Relaxed structures: P-3m1 MgI2(0001) on Pnma SrV2O6(100)

6 cells of MgI2(0001) on 2 of SrV2O6(100), with [1-100] along [010]; the film is strained by +1.3% and +0.6% in the plane and −0.3% along its normal. The learned potential PET-MAD placed the film on the substrate, for up to three pairs of terminations. DFT then relaxed up to 6 Å on each side of the interface, with the rest of the substrate held and the rest of the film rigid, and the same atoms of each slab alone.

The interface (36 I, 18 Mg, 96 O, 16 Sr and 32 V atoms), relaxed in r2SCAN+rVV10:
198
Lattice="7.2916 0 0 0 12.5364 0 0 0 56" pbc="T T F"
O 2.731 7.79 7.181
O 6.376 7.79 7.181
V 2.733 8.053 8.73
V 6.379 8.053 8.73
O 2.732 9.717 9.024
O 6.378 9.717 9.024
O 0.909 7.604 9.156
O 4.555 7.604 9.156
O 2.734 0.281 9.795
O 6.38 0.281 9.795
Sr 0.91 11.001 10.119
Sr 4.555 11.001 10.119
O 2.733 7.029 10.609
O 6.379 7.029 10.609
O 2.738 2.771 10.818
O 6.384 2.771 10.818
V 0.913 7.399 11.071
V 4.559 7.399 11.071
V 2.734 1.184 11.186
V 6.38 1.184 11.186
O 0.911 0.877 11.709
O 4.557 0.877 11.709
O 0.915 8.892 11.666
O 4.561 8.892 11.666
O 2.733 11.16 11.955
O 6.379 11.16 11.955
Sr 2.733 4.689 12.43
Sr 6.379 4.689 12.43
O 0.912 6.295 12.391
O 4.558 6.295 12.391
O 2.733 1.16 13.264
O 6.379 1.16 13.264
O 0.911 3.212 13.361
O 4.557 3.212 13.361
V 0.909 1.587 13.623
V 4.555 1.587 13.623
V 2.734 10.917 13.588
V 6.379 10.917 13.588
O 2.735 9.302 13.909
O 6.381 9.302 13.909
O 0.912 11.394 13.915
O 4.557 11.394 13.915
O 2.734 5.989 14.586
O 6.38 5.989 14.586
Sr 0.911 7.787 14.857
Sr 4.557 7.787 14.857
O 0.911 1.328 15.272
O 4.557 1.328 15.272
O 2.734 11.711 15.468
O 6.38 11.711 15.468
O 2.734 3.578 15.686
O 6.38 3.578 15.686
V 0.911 11.422 15.949
V 4.557 11.422 15.949
V 2.734 5.154 16.058
V 6.38 5.154 16.058
O 0.911 9.846 16.321
O 4.557 9.846 16.321
O 0.911 5.443 16.54
O 4.557 5.443 16.54
O 2.734 7.596 16.735
O 6.38 7.596 16.735
Sr 2.734 1.518 17.15
Sr 6.38 1.518 17.15
O 0.911 12.257 17.421
O 4.557 12.257 17.421
O 2.734 5.152 18.106
O 6.38 5.152 18.106
O 0.911 3.062 18.155
O 4.557 3.062 18.155
V 2.734 7.85 18.389
V 6.38 7.85 18.389
V 0.911 4.686 18.45
V 4.557 4.686 18.45
O 0.911 7.384 18.733
O 4.557 7.384 18.733
O 2.734 9.475 18.684
O 6.38 9.475 18.684
O 2.734 0.279 19.417
O 6.38 0.279 19.417
Sr 0.911 11.018 19.689
Sr 4.557 11.018 19.689
O 0.911 4.941 20.103
O 4.557 4.941 20.103
O 2.734 7.093 20.299
O 6.38 7.093 20.299
O 2.734 2.69 20.518
O 6.38 2.69 20.518
V 0.911 7.383 20.78
V 4.557 7.383 20.78
V 2.734 1.114 20.89
V 6.38 1.114 20.89
O 0.911 8.958 21.153
O 4.557 8.958 21.153
O 0.911 0.825 21.371
O 4.557 0.825 21.371
O 2.734 11.209 21.567
O 6.38 11.209 21.567
Sr 2.734 4.75 21.982
Sr 6.38 4.75 21.982
O 0.911 6.547 22.253
O 4.557 6.547 22.253
O 2.734 1.129 22.927
O 6.38 1.134 22.928
O 0.915 3.227 22.932
O 4.553 3.227 22.932
V 2.734 10.964 23.218
V 6.38 10.963 23.218
V 0.912 1.613 23.26
V 4.556 1.613 23.26
O 2.733 9.337 23.479
O 6.38 9.336 23.479
O 0.911 11.401 23.571
O 4.557 11.4 23.571
O 2.734 6.246 24.431
O 6.379 6.258 24.425
Sr 0.913 7.864 24.396
Sr 4.555 7.865 24.395
O 0.913 1.383 24.897
O 4.555 1.383 24.896
O 2.734 3.639 25.146
O 6.379 3.64 25.109
O 2.734 11.671 25.14
O 6.38 11.671 25.137
V 2.734 5.132 25.74
V 6.379 5.127 25.719
V 0.911 11.361 25.659
V 4.558 11.361 25.659
O 0.911 9.773 26.011
O 4.558 9.773 26.011
O 0.911 5.51 26.202
O 4.555 5.51 26.202
Sr 6.38 1.522 26.745
Sr 2.734 1.512 26.753
O 0.907 12.252 27.056
O 4.561 12.252 27.056
O 6.379 4.917 27.611
O 2.734 4.939 27.659
O 0.912 2.827 27.812
O 4.556 2.827 27.813
V 0.905 4.498 28.056
V 4.562 4.498 28.058
O 0.823 4.835 29.594
O 4.641 4.833 29.597
I 2.73 0.683 31.83
I 6.371 11.103 31.824
I 6.37 2.755 31.894
I 6.366 6.91 31.919
I 2.73 8.986 31.86
I 2.726 4.837 32.06
Mg 0.288 0.667 33.504
Mg 0.294 8.995 33.517
Mg 3.937 11.097 33.48
Mg 3.958 2.748 33.594
Mg 0.297 4.839 33.606
Mg 3.959 6.926 33.608
I 1.509 11.108 35.137
I 5.15 0.625 35.174
I 1.506 2.698 35.227
I 1.51 6.964 35.246
I 5.158 9.048 35.189
I 5.192 4.828 35.268
I 2.74 0.656 38.746
I 6.386 2.745 38.746
I 2.74 4.835 38.746
I 6.386 6.924 38.746
I 2.74 9.013 38.746
I 6.386 11.103 38.746
Mg 0.31 0.657 40.4
Mg 3.955 2.746 40.4
Mg 0.31 4.836 40.4
Mg 3.955 6.925 40.4
Mg 0.31 9.014 40.4
Mg 3.955 11.104 40.4
I 5.17 0.655 42.053
I 1.524 2.745 42.053
I 5.17 4.834 42.053
I 1.524 6.924 42.053
I 5.17 9.013 42.053
I 1.524 11.103 42.053
I 2.741 0.649 45.572
I 6.386 2.739 45.572
I 2.741 4.828 45.572
I 6.386 6.917 45.572
I 2.741 9.007 45.572
I 6.386 11.096 45.572
Mg 0.31 0.649 47.219
Mg 3.956 2.739 47.219
Mg 0.31 4.828 47.219
Mg 3.956 6.918 47.219
Mg 0.31 9.007 47.219
Mg 3.956 11.097 47.219
I 5.172 0.649 48.86
I 1.526 2.739 48.86
I 5.172 4.828 48.86
I 1.526 6.917 48.86
I 5.172 9.007 48.86
I 1.526 11.096 48.86

The strained slab of P-3m1 MgI2(0001) alone (36 I and 18 Mg atoms), relaxed in r2SCAN+rVV10:
54
Lattice="7.2916 0 0 0 12.5364 0 0 0 30.24" pbc="T T F"
I 2.723 0.661 6.66
I 6.37 2.748 6.66
I 2.723 4.838 6.659
I 6.37 6.927 6.658
I 2.726 9.019 6.661
I 6.369 11.107 6.658
Mg 0.294 0.66 8.303
Mg 3.939 2.751 8.304
Mg 0.294 4.839 8.303
Mg 3.94 6.928 8.303
Mg 0.293 9.018 8.302
Mg 3.941 11.109 8.305
I 5.155 0.662 9.955
I 1.507 2.748 9.952
I 5.155 4.837 9.954
I 1.509 6.927 9.952
I 5.154 9.017 9.953
I 1.508 11.105 9.952
I 2.731 0.661 13.469
I 6.377 2.751 13.469
I 2.731 4.84 13.469
I 6.377 6.929 13.469
I 2.731 9.019 13.469
I 6.377 11.108 13.469
Mg 0.301 0.662 15.122
Mg 3.947 2.752 15.122
Mg 0.301 4.841 15.122
Mg 3.947 6.93 15.122
Mg 0.301 9.02 15.122
Mg 3.947 11.109 15.122
I 5.161 0.661 16.776
I 1.515 2.75 16.776
I 5.161 4.84 16.776
I 1.515 6.929 16.776
I 5.161 9.018 16.776
I 1.515 11.108 16.776
I 2.732 0.655 20.295
I 6.378 2.744 20.295
I 2.732 4.833 20.295
I 6.378 6.923 20.295
I 2.732 9.012 20.295
I 6.378 11.102 20.295
Mg 0.302 0.655 21.942
Mg 3.947 2.744 21.942
Mg 0.302 4.834 21.942
Mg 3.947 6.923 21.942
Mg 0.302 9.012 21.942
Mg 3.947 11.102 21.942
I 5.164 0.654 23.582
I 1.518 2.744 23.582
I 5.164 4.833 23.582
I 1.518 6.923 23.582
I 5.164 9.012 23.582
I 1.518 11.102 23.582
